Relaxed point defects in MgPt2Ge (P63/mmc)

Each is one defect in a periodic cell, named by the atoms that it adds and removes. Nearby atoms may have rearranged, and its site needn't be the most stable one. Unless it was free, the lattice is the bulk crystal's, which may come from another functional.

One Mg vacancy (Ge14Mg13Pt28), relaxed in r2SCAN:
55
Lattice="4.1748 0 -8.8179 2.0874 10.8466 0 8.3497 -7.2311 0" pbc="T T T"
Ge 8.329 0.014 -8.808
Ge 12.526 -0.021 -8.802
Ge 10.457 3.626 -8.807
Ge 10.461 -3.63 -8.741
Ge 4.176 0.028 -8.735
Ge 6.241 3.603 -8.738
Pt 8.351 -2.409 -8.01
Pt 12.524 -2.391 -7.995
Pt 6.281 1.199 -7.995
Pt 10.436 1.207 -8.019
Pt 8.349 4.819 -8.009
Pt 12.509 4.81 -7.993
Pt 6.263 8.437 -8.01
Mg 6.269 -1.225 -6.611
Mg 10.423 -1.185 -6.611
Mg 8.373 2.415 -6.613
Mg 12.516 2.389 -6.611
Mg 6.279 6.04 -6.61
Mg 10.417 6.033 -6.61
Pt 10.421 -6.035 -5.228
Pt 8.351 -2.41 -5.211
Pt 6.279 1.198 -5.231
Pt 10.437 1.208 -5.204
Pt 4.173 4.84 -5.225
Pt 8.352 4.821 -5.212
Pt 6.263 8.438 -5.209
Ge 10.46 -3.631 -4.481
Ge 4.176 0.029 -4.487
Ge 6.239 3.602 -4.487
Ge 6.264 -3.616 -4.392
Ge 8.329 0.012 -4.42
Ge 10.457 3.629 -4.413
Ge 4.174 7.209 -4.413
Pt 8.359 -4.81 -3.588
Pt 6.248 -1.202 -3.594
Pt 10.42 -1.212 -3.6
Pt 4.176 2.41 -3.632
Pt 8.35 2.425 -3.597
Pt 6.269 6.011 -3.597
Pt 4.188 9.634 -3.601
Mg 4.174 -2.41 -2.201
Mg 8.344 -2.418 -2.194
Mg 2.093 1.216 -2.202
Mg 6.257 1.215 -2.203
Mg 10.437 1.205 -2.21
Mg 4.171 4.812 -2.211
Mg 8.363 4.823 -2.193
Pt 8.352 -4.821 -0.771
Pt 2.073 -1.204 -0.811
Pt 6.248 -1.209 -0.803
Pt 4.178 2.427 -0.816
Pt 8.365 2.402 -0.807
Pt 2.092 6.014 -0.81
Pt 6.27 6.036 -0.807
Ge 4.175 7.232 -0.009

One Pt vacancy (Ge14Mg14Pt27), relaxed in r2SCAN:
55
Lattice="4.1748 0 -8.8179 2.0874 10.8466 0 8.3497 -7.2311 0" pbc="T T T"
Pt 8.346 -2.409 -8.02
Pt 12.52 -2.411 -7.99
Pt 6.235 1.196 -7.974
Pt 10.456 1.195 -8.008
Pt 8.358 4.847 -8.006
Pt 12.529 4.824 -7.995
Pt 6.257 8.433 -8.008
Mg 6.254 -1.214 -6.619
Mg 10.432 -1.188 -6.61
Mg 4.169 2.413 -6.582
Mg 8.368 2.407 -6.584
Mg 12.51 2.395 -6.608
Mg 6.27 6.022 -6.622
Mg 10.438 6.04 -6.624
Pt 10.457 -6.01 -5.175
Pt 8.33 -2.385 -5.234
Pt 10.437 1.2 -5.206
Pt 4.179 4.789 -5.166
Pt 8.378 4.837 -5.222
Pt 6.257 8.406 -5.227
Pt 6.221 1.22 -5.15
Ge 10.417 -3.602 -4.617
Ge 4.166 -0.026 -4.623
Ge 6.285 3.631 -4.613
Ge 6.266 -3.613 -4.301
Ge 8.375 -0.007 -4.3
Ge 10.418 3.598 -4.304
Ge 4.165 7.254 -4.314
Pt 8.38 -4.817 -3.609
Pt 6.25 -1.184 -3.607
Pt 10.46 -1.248 -3.588
Pt 8.306 2.411 -3.599
Pt 6.246 6.007 -3.605
Pt 4.194 9.68 -3.592
Mg 4.175 -2.402 -2.209
Mg 8.347 -2.411 -2.211
Mg 10.437 1.205 -2.219
Mg 2.193 1.275 -2.24
Mg 6.153 1.26 -2.232
Mg 4.182 4.701 -2.233
Mg 8.344 4.82 -2.215
Pt 8.355 -4.823 -0.842
Pt 2.078 -1.188 -0.809
Pt 6.259 -1.205 -0.818
Pt 8.352 2.406 -0.815
Pt 2.087 6.02 -0.809
Pt 6.265 6.026 -0.819
Pt 4.169 2.415 -0.692
Ge 6.269 -3.618 -0.003
Ge 4.167 0.002 0.001
Ge 8.351 -0.011 -0.015
Ge 2.074 3.616 -0.007
Ge 6.278 3.621 -0.019
Ge 10.427 3.617 -0.01
Ge 4.172 7.242 -0.02

One Ge vacancy (Ge13Mg14Pt28), relaxed in r2SCAN:
55
Lattice="4.1748 0 -8.8179 2.0874 10.8466 0 8.3497 -7.2311 0" pbc="T T T"
Ge 10.441 -3.623 -8.815
Ge 12.529 0.012 -8.814
Ge 10.447 3.614 -8.808
Pt 8.372 -2.428 -7.978
Pt 12.529 -2.38 -7.986
Pt 6.272 1.214 -8.047
Pt 10.406 1.192 -7.975
Pt 8.35 4.82 -8.017
Pt 12.51 4.825 -8.046
Pt 6.27 8.424 -8.049
Mg 6.218 -1.179 -6.666
Mg 4.177 2.361 -6.669
Mg 12.571 2.434 -6.67
Mg 10.436 -1.207 -6.601
Mg 8.321 2.403 -6.638
Mg 10.455 6.012 -6.638
Mg 6.269 6.052 -6.637
Pt 10.438 -6.032 -5.239
Pt 8.335 -2.41 -5.203
Pt 6.264 1.202 -5.236
Pt 10.444 1.222 -5.207
Pt 4.178 4.808 -5.209
Pt 8.359 4.819 -5.223
Pt 6.256 8.444 -5.233
Ge 10.44 3.62 -4.466
Ge 6.262 -3.616 -4.409
Ge 10.434 -3.615 -4.409
Ge 4.172 -0.005 -4.352
Ge 8.347 0.006 -4.403
Ge 6.265 3.61 -4.414
Ge 4.178 7.231 -4.408
Pt 8.356 -4.828 -3.585
Pt 6.253 -1.204 -3.594
Pt 10.434 -1.192 -3.609
Pt 4.168 2.394 -3.611
Pt 8.348 2.414 -3.582
Pt 6.277 6.025 -3.615
Pt 4.174 9.647 -3.579
Mg 4.157 -2.396 -2.18
Mg 8.343 -2.437 -2.18
Mg 6.291 1.213 -2.179
Mg 4.176 4.823 -2.217
Mg 8.394 4.794 -2.152
Mg 2.041 1.182 -2.148
Mg 10.435 1.255 -2.149
Pt 8.342 -4.809 -0.769
Pt 2.102 -1.21 -0.772
Pt 6.262 -1.204 -0.801
Pt 4.206 2.424 -0.843
Pt 8.34 2.401 -0.771
Pt 2.083 5.996 -0.832
Pt 6.24 6.044 -0.84
Ge 4.165 0.002 -0.01
Ge 2.083 3.603 -0.003
Ge 4.171 7.238 -0.003
